Relaxed structures from a DFT study of As on Ge's site in Ge (Fd-3m)

They can include metastable forms and reference structures, such as a clean host or a free molecule. Learned potentials proposed many of the starting structures, and made any amorphous part.

A periodic cell (AsGe255, charge +1), relaxed in HSE06:
256
Lattice="-11.372 11.372 11.372 11.372 -11.372 11.372 11.372 11.372 -11.372" pbc="T T T"
Ge 12.786 9.944 -9.929
Ge 11.356 11.371 -8.528
Ge 7.105 7.106 -7.107
Ge 12.788 7.101 -7.102
Ge 9.943 9.945 -7.102
Ge 8.529 5.686 -5.687
Ge 14.215 5.683 -5.685
Ge 5.686 8.527 -5.684
Ge 11.37 8.527 -5.684
Ge 8.526 11.372 -5.685
Ge 5.685 14.215 -5.686
Ge 12.792 4.263 -4.263
Ge 4.261 7.105 -4.262
Ge 9.948 7.106 -4.263
Ge 7.105 9.95 -4.263
Ge 12.788 9.945 -4.258
Ge 4.264 12.793 -4.265
Ge 8.527 2.848 -2.842
Ge 14.216 2.843 -2.843
Ge 19.898 2.843 -2.844
Ge 5.691 5.685 -2.842
Ge 11.372 5.686 -2.844
Ge 2.843 8.532 -2.844
Ge 8.529 8.53 -2.844
Ge 5.686 11.373 -2.843
Ge 2.843 14.214 -2.843
Ge 5.685 17.055 -2.844
Ge 12.796 1.421 -1.422
Ge 18.476 1.422 -1.422
Ge 4.242 4.271 -1.428
Ge 9.953 4.263 -1.42
Ge 15.636 4.266 -1.423
Ge 7.106 7.11 -1.42
Ge 12.792 7.106 -1.42
Ge 9.949 9.95 -1.42
Ge 4.263 9.953 -1.422
Ge 7.109 12.793 -1.423
Ge 4.265 15.634 -1.422
Ge 1.422 18.477 -1.421
Ge 14.216 -0.001 -0.001
Ge 11.377 2.844 -0.001
Ge 17.056 2.844 -0.001
Ge 5.71 2.867 -0.025
Ge 2.841 5.701 -0.001
Ge 8.527 5.685 -0.006
Ge 14.216 5.686 0
Ge -0.002 8.532 0
Ge 5.687 8.534 -0.001
Ge 11.369 8.527 -0.001
Ge 2.842 11.374 -0.001
Ge 8.529 11.373 0
Ge -0.001 14.214 0
Ge 5.687 14.213 -0.001
Ge 2.842 17.053 -0.001
Ge 12.796 -1.422 1.42
Ge 18.476 -1.422 1.422
As 4.264 1.421 1.422
Ge 9.96 1.421 1.421
Ge 15.636 1.421 1.421
Ge 21.312 1.421 1.421
Ge 1.414 4.271 1.399
Ge 7.114 4.271 1.444
Ge 12.796 4.265 1.422
Ge 18.476 4.265 1.42
Ge -1.42 7.105 1.419
Ge 4.264 7.117 1.421
Ge 9.948 7.105 1.424
Ge 12.791 9.949 1.422
Ge 1.42 9.953 1.42
Ge 7.108 9.953 1.422
Ge -1.422 12.794 1.421
Ge 4.264 12.793 1.421
Ge 1.42 15.634 1.422
Ge 7.108 15.634 1.42
Ge -1.42 18.482 1.424
Ge 4.264 18.47 1.421
Ge 8.527 -2.842 2.848
Ge 14.216 -2.843 2.843
Ge 19.898 -2.844 2.842
Ge 11.377 -0.001 2.844
Ge 17.056 -0.001 2.844
Ge 8.544 2.844 2.844
Ge 14.216 2.844 2.844
Ge 19.895 2.844 2.844
Ge 0.001 5.685 2.849
Ge 5.687 5.701 2.844
Ge 11.375 5.687 2.842
Ge -2.841 8.527 2.843
Ge 2.841 8.534 2.844
Ge 8.53 8.532 2.842
Ge -0.001 11.373 2.843
Ge 5.687 11.373 2.844
Ge -2.843 14.215 2.842
Ge 2.842 14.213 2.844
Ge -0.002 17.055 2.842
Ge 5.687 17.052 2.844
Ge 2.841 19.886 2.844
Ge 5.71 -0.025 2.868
Ge 2.818 2.868 2.868
Ge 12.792 -4.263 4.263
Ge 4.242 -1.428 4.271
Ge 9.953 -1.42 4.263
Ge 15.636 -1.423 4.266
Ge 1.414 1.399 4.271
Ge 7.114 1.444 4.271
Ge 12.796 1.422 4.265
Ge 18.476 1.42 4.265
Ge -1.425 4.263 4.263
Ge 4.286 4.271 4.271
Ge 9.957 4.27 4.27
Ge 15.637 4.266 4.266
Ge -4.264 7.106 4.263
Ge 1.422 7.111 4.263
Ge 7.112 7.114 4.27
Ge 12.795 7.109 4.265
Ge -1.42 9.95 4.263
Ge 4.265 9.953 4.265
Ge 9.952 9.952 4.265
Ge 1.419 12.793 4.266
Ge 7.109 12.794 4.266
Ge -1.423 15.635 4.265
Ge 4.263 15.634 4.265
Ge 8.529 -5.687 5.686
Ge 14.215 -5.685 5.683
Ge 5.691 -2.842 5.684
Ge 11.373 -2.844 5.686
Ge 2.841 -0.001 5.701
Ge 8.527 -0.006 5.684
Ge 14.216 0 5.686
Ge 0.001 2.849 5.685
Ge 5.687 2.844 5.701
Ge 11.375 2.843 5.687
Ge -2.844 5.686 5.686
Ge 2.837 5.685 5.685
Ge 8.53 5.688 5.688
Ge 14.214 5.688 5.688
Ge -0.001 8.53 5.686
Ge 5.685 8.532 5.687
Ge 11.371 8.529 5.685
Ge -2.842 11.372 5.683
Ge 2.843 11.373 5.686
Ge 8.531 11.372 5.688
Ge -0.003 14.215 5.688
Ge 5.686 14.214 5.686
Ge 7.105 -7.107 7.106
Ge 12.788 -7.102 7.101
Ge 4.261 -4.262 7.105
Ge 9.948 -4.263 7.106
Ge 7.106 -1.42 7.11
Ge 12.792 -1.42 7.106
Ge -1.42 1.419 7.105
Ge 4.264 1.421 7.117
Ge 9.948 1.424 7.105
Ge -4.264 4.263 7.106
Ge 1.422 4.263 7.11
Ge 7.112 4.27 7.114
Ge 12.795 4.265 7.109
Ge -7.105 7.11 7.11
Ge -1.42 7.106 7.106
Ge 4.267 7.105 7.105
Ge 9.952 7.109 7.109
Ge -4.26 9.945 7.101
Ge 1.423 9.95 7.106
Ge 7.108 9.952 7.109
Ge -1.424 12.791 7.11
Ge 4.264 12.793 7.107
Ge -4.266 15.635 7.105
Ge 5.686 -5.684 8.527
Ge 11.37 -5.684 8.527
Ge 2.843 -2.844 8.532
Ge 8.529 -2.843 8.53
Ge -0.002 0 8.532
Ge 5.687 -0.001 8.534
Ge 11.369 0 8.527
Ge -2.841 2.843 8.527
Ge 2.842 2.844 8.534
Ge 8.53 2.843 8.532
Ge -0.001 5.686 8.53
Ge 5.685 5.687 8.532
Ge 11.371 5.685 8.528
Ge -2.842 8.527 8.527
Ge 2.842 8.527 8.527
Ge 8.528 8.529 8.528
Ge 14.209 8.53 8.53
Ge -5.685 11.371 8.514
Ge 0.003 11.372 8.528
Ge 5.685 11.372 8.529
Ge 11.373 11.366 8.53
Ge 12.786 -9.928 9.944
Ge 9.943 -7.102 9.945
Ge 7.105 -4.263 9.95
Ge 12.788 -4.258 9.945
Ge 9.949 -1.42 9.95
Ge 12.791 1.422 9.949
Ge -1.42 4.263 9.95
Ge -4.26 7.101 9.945
Ge 1.423 7.106 9.95
Ge -7.086 9.944 9.944
Ge -1.415 9.945 9.945
Ge 4.265 9.949 9.949
Ge -4.258 12.771 9.944
Ge 4.263 -1.422 9.953
Ge 1.42 1.42 9.953
Ge 7.108 1.422 9.953
Ge 4.265 4.265 9.953
Ge 9.952 4.265 9.952
Ge 7.108 7.109 9.952
Ge 9.947 9.952 9.952
Ge -8.554 11.347 11.347
Ge 11.356 -8.528 11.371
Ge 8.526 -5.685 11.372
Ge 5.686 -2.843 11.373
Ge 2.842 -0.001 11.373
Ge 8.529 0 11.373
Ge -0.001 2.843 11.373
Ge 5.687 2.844 11.373
Ge -2.842 5.683 11.372
Ge 2.843 5.686 11.373
Ge 8.531 5.688 11.371
Ge -5.685 8.514 11.371
Ge 0.003 8.528 11.372
Ge 5.685 8.529 11.372
Ge 11.373 8.53 11.366
Ge -2.828 11.371 11.371
Ge 8.523 11.371 11.371
Ge 4.264 -4.264 12.793
Ge 7.109 -1.423 12.793
Ge -1.422 1.421 12.793
Ge 4.264 1.421 12.793
Ge 1.419 4.266 12.793
Ge 7.109 4.266 12.794
Ge -1.424 7.11 12.791
Ge 4.264 7.107 12.793
Ge -4.258 9.944 12.771
Ge 5.685 -5.686 14.215
Ge 2.843 -2.843 14.214
Ge -0.001 0 14.214
Ge 5.687 -0.001 14.213
Ge -2.843 2.842 14.215
Ge 2.842 2.844 14.213
Ge -0.002 5.688 14.215
Ge 5.686 5.686 14.214
Ge 4.265 -1.422 15.634
Ge 1.42 1.422 15.634
Ge 7.108 1.421 15.634
Ge -1.423 4.265 15.635
Ge 4.263 4.265 15.634
Ge -4.266 7.105 15.635
Ge 5.685 -2.844 17.055
Ge 2.842 -0.001 17.053
Ge -0.001 2.842 17.055
Ge 5.687 2.844 17.052
Ge 1.422 -1.42 18.476
Ge -1.42 1.424 18.482
Ge 4.264 1.421 18.47
Ge 2.841 2.844 19.886

A periodic cell (AsGe255, charge +1), relaxed in r2SCAN:
256
Lattice="-11.352 11.352 11.352 11.352 -11.352 11.352 11.352 11.352 -11.352" pbc="T T T"
Ge 12.762 9.926 -9.911
Ge 11.336 11.35 -8.512
Ge 7.092 7.093 -7.094
Ge 12.765 7.088 -7.089
Ge 9.925 9.928 -7.089
Ge 8.513 5.676 -5.676
Ge 14.189 5.673 -5.674
Ge 5.675 8.512 -5.674
Ge 11.349 8.512 -5.674
Ge 8.51 11.352 -5.674
Ge 5.674 14.19 -5.675
Ge 12.769 4.255 -4.255
Ge 4.253 7.093 -4.255
Ge 9.93 7.093 -4.255
Ge 7.092 9.932 -4.255
Ge 4.256 12.771 -4.257
Ge 7.095 15.607 -4.258
Ge 12.765 9.928 -4.25
Ge 8.512 2.844 -2.837
Ge 14.19 2.838 -2.838
Ge 19.862 2.838 -2.839
Ge 5.681 5.675 -2.837
Ge 11.352 5.677 -2.838
Ge 2.837 8.517 -2.839
Ge 8.513 8.515 -2.838
Ge 5.675 11.353 -2.838
Ge 2.837 14.189 -2.838
Ge 5.675 17.025 -2.839
Ge 12.773 1.418 -1.419
Ge 18.443 1.42 -1.419
Ge 4.234 4.265 -1.426
Ge 9.935 4.256 -1.417
Ge 15.607 4.259 -1.42
Ge 7.093 7.098 -1.418
Ge 12.769 7.094 -1.417
Ge 4.255 9.936 -1.419
Ge 9.93 9.932 -1.417
Ge 7.096 12.77 -1.42
Ge 4.257 15.606 -1.419
Ge 1.419 18.444 -1.418
Ge 8.528 -0.001 -0.001
Ge 14.19 -0.001 0
Ge 19.859 -0.001 0
Ge 11.356 2.839 -0.001
Ge 17.025 2.839 0
Ge 5.702 2.865 -0.027
Ge 2.835 5.691 -0.001
Ge 8.512 5.675 -0.005
Ge 14.19 5.676 0.001
Ge -0.002 8.517 0.001
Ge 5.676 8.519 -0.001
Ge 11.349 8.512 0
Ge 2.836 11.354 0
Ge 8.513 11.353 0
Ge -0.001 14.189 0
Ge 5.676 14.189 -0.001
Ge 2.836 17.023 -0.001
Ge 12.773 -1.42 1.419
Ge 18.443 -1.42 1.42
As 4.256 1.419 1.42
Ge 9.942 1.419 1.419
Ge 15.608 1.419 1.42
Ge 21.274 1.419 1.42
Ge 1.41 4.264 1.398
Ge 7.101 4.264 1.441
Ge 12.773 4.258 1.42
Ge 18.443 4.258 1.419
Ge -1.418 7.093 1.417
Ge 4.256 7.105 1.42
Ge 9.93 7.093 1.422
Ge 1.417 9.936 1.419
Ge 7.094 9.936 1.42
Ge 12.768 9.931 1.42
Ge -1.42 12.771 1.419
Ge 4.256 12.771 1.419
Ge 1.417 15.606 1.42
Ge 7.095 15.606 1.419
Ge -1.418 18.449 1.422
Ge 4.256 18.437 1.419
Ge 8.512 -2.837 2.844
Ge 14.19 -2.838 2.838
Ge 19.862 -2.839 2.838
Ge 11.356 -0.001 2.84
Ge 17.025 -0.001 2.839
Ge 8.528 2.839 2.84
Ge 14.19 2.839 2.839
Ge 19.859 2.839 2.84
Ge 0 5.675 2.844
Ge 5.676 5.691 2.84
Ge 11.354 5.677 2.838
Ge -2.837 8.512 2.839
Ge 2.836 8.519 2.84
Ge 8.514 8.517 2.838
Ge -0.001 11.353 2.839
Ge 5.676 11.353 2.839
Ge -2.839 14.19 2.837
Ge 2.836 14.188 2.839
Ge -0.002 17.025 2.838
Ge 5.676 17.022 2.84
Ge 2.836 19.851 2.84
Ge 5.702 -0.028 2.866
Ge 2.81 2.865 2.865
Ge 12.769 -4.256 4.256
Ge 4.234 -1.427 4.265
Ge 9.935 -1.418 4.256
Ge 15.607 -1.421 4.259
Ge 1.41 1.397 4.265
Ge 7.101 1.44 4.265
Ge 12.773 1.42 4.258
Ge 18.443 1.418 4.258
Ge -1.423 4.256 4.257
Ge 4.277 4.264 4.265
Ge 9.938 4.262 4.263
Ge 15.608 4.259 4.259
Ge -4.257 7.094 4.256
Ge 1.419 7.098 4.256
Ge 7.099 7.102 4.263
Ge 12.772 7.096 4.258
Ge -1.419 9.932 4.256
Ge 4.257 9.936 4.258
Ge 9.933 9.935 4.258
Ge 1.416 12.771 4.259
Ge 7.096 12.771 4.259
Ge -1.422 15.607 4.258
Ge 4.255 15.606 4.258
Ge 8.513 -5.677 5.677
Ge 14.189 -5.675 5.674
Ge 5.681 -2.837 5.676
Ge 11.352 -2.839 5.677
Ge 2.836 -0.001 5.692
Ge 8.512 -0.006 5.676
Ge 14.19 0 5.677
Ge 0 2.844 5.676
Ge 5.676 2.839 5.691
Ge 11.354 2.838 5.678
Ge -2.84 5.677 5.677
Ge 2.831 5.675 5.676
Ge 8.515 5.678 5.678
Ge 14.188 5.678 5.679
Ge -0.002 8.515 5.677
Ge 5.674 8.517 5.678
Ge 11.35 8.513 5.676
Ge -2.838 11.353 5.674
Ge 2.837 11.353 5.677
Ge 8.515 11.352 5.679
Ge -0.003 14.191 5.678
Ge 5.675 14.189 5.677
Ge 7.092 -7.094 7.094
Ge 12.765 -7.09 7.089
Ge 4.253 -4.255 7.094
Ge 9.93 -4.255 7.094
Ge 7.093 -1.418 7.099
Ge 12.769 -1.417 7.094
Ge -1.418 1.416 7.094
Ge 4.256 1.419 7.105
Ge 9.93 1.422 7.094
Ge 1.419 4.256 7.099
Ge 7.099 4.262 7.102
Ge 12.772 4.258 7.097
Ge -7.093 7.097 7.097
Ge -1.418 7.093 7.094
Ge 4.259 7.093 7.094
Ge 9.933 7.097 7.097
Ge -4.253 9.928 7.089
Ge 1.42 9.932 7.094
Ge 7.095 9.935 7.097
Ge -1.422 12.768 7.097
Ge 4.256 12.771 7.095
Ge -4.259 15.608 7.092
Ge 5.675 -5.674 8.513
Ge 11.349 -5.674 8.513
Ge 2.837 -2.839 8.517
Ge 8.513 -2.839 8.515
Ge -0.002 0 8.518
Ge 5.676 -0.001 8.52
Ge 11.349 -0.001 8.513
Ge -2.837 2.838 8.513
Ge 2.836 2.839 8.52
Ge 8.514 2.838 8.517
Ge -0.002 5.676 8.515
Ge 5.674 5.677 8.517
Ge 11.35 5.675 8.514
Ge -2.837 8.512 8.513
Ge 2.836 8.512 8.512
Ge 8.512 8.514 8.514
Ge 14.183 8.515 8.515
Ge 11.352 11.346 8.515
Ge -5.676 11.351 8.499
Ge 0.002 11.352 8.513
Ge 5.674 11.352 8.514
Ge 12.762 -9.911 9.926
Ge 9.925 -7.09 9.928
Ge 7.092 -4.256 9.933
Ge 12.765 -4.25 9.928
Ge 4.255 -1.42 9.936
Ge 9.93 -1.417 9.933
Ge 1.417 1.418 9.936
Ge 7.095 1.42 9.936
Ge 12.768 1.419 9.932
Ge -1.419 4.255 9.933
Ge 4.257 4.258 9.936
Ge 9.933 4.258 9.935
Ge -4.253 7.088 9.928
Ge 1.42 7.094 9.933
Ge 7.095 7.096 9.935
Ge -7.075 9.926 9.926
Ge -1.413 9.928 9.928
Ge 4.256 9.931 9.932
Ge 9.929 9.934 9.935
Ge -4.251 12.749 9.926
Ge 11.352 8.515 11.347
Ge -8.542 11.325 11.326
Ge 11.336 -8.513 11.351
Ge 8.51 -5.675 11.353
Ge 5.675 -2.838 11.354
Ge 2.836 -0.001 11.354
Ge 8.513 0 11.354
Ge -0.001 2.838 11.353
Ge 5.676 2.839 11.354
Ge -2.838 5.673 11.353
Ge 2.837 5.676 11.353
Ge 8.515 5.678 11.352
Ge -5.676 8.499 11.351
Ge 0.002 8.513 11.353
Ge 5.674 8.514 11.352
Ge -4.25 9.925 12.75
Ge 4.256 -4.257 12.772
Ge 7.096 -1.421 12.771
Ge -1.42 1.419 12.771
Ge 4.256 1.419 12.771
Ge 1.416 4.258 12.771
Ge 7.095 4.259 12.772
Ge -1.422 7.097 12.769
Ge 4.256 7.095 12.771
Ge 5.674 -5.676 14.191
Ge 2.837 -2.838 14.189
Ge -0.001 0 14.189
Ge 5.676 -0.001 14.189
Ge -2.839 2.837 14.191
Ge 2.836 2.839 14.189
Ge -0.003 5.678 14.191
Ge 5.675 5.676 14.189
Ge 4.257 -1.42 15.607
Ge 1.417 1.42 15.607
Ge 7.094 1.418 15.607
Ge -1.422 4.258 15.608
Ge 4.255 4.258 15.607
Ge -4.259 7.092 15.608
Ge 5.674 -2.839 17.026
Ge 2.836 -0.001 17.023
Ge -0.002 2.838 17.025
Ge 5.676 2.839 17.023
Ge 1.419 -1.418 18.444
Ge -1.418 1.422 18.449
Ge 4.256 1.419 18.438
Ge 2.835 2.839 19.851
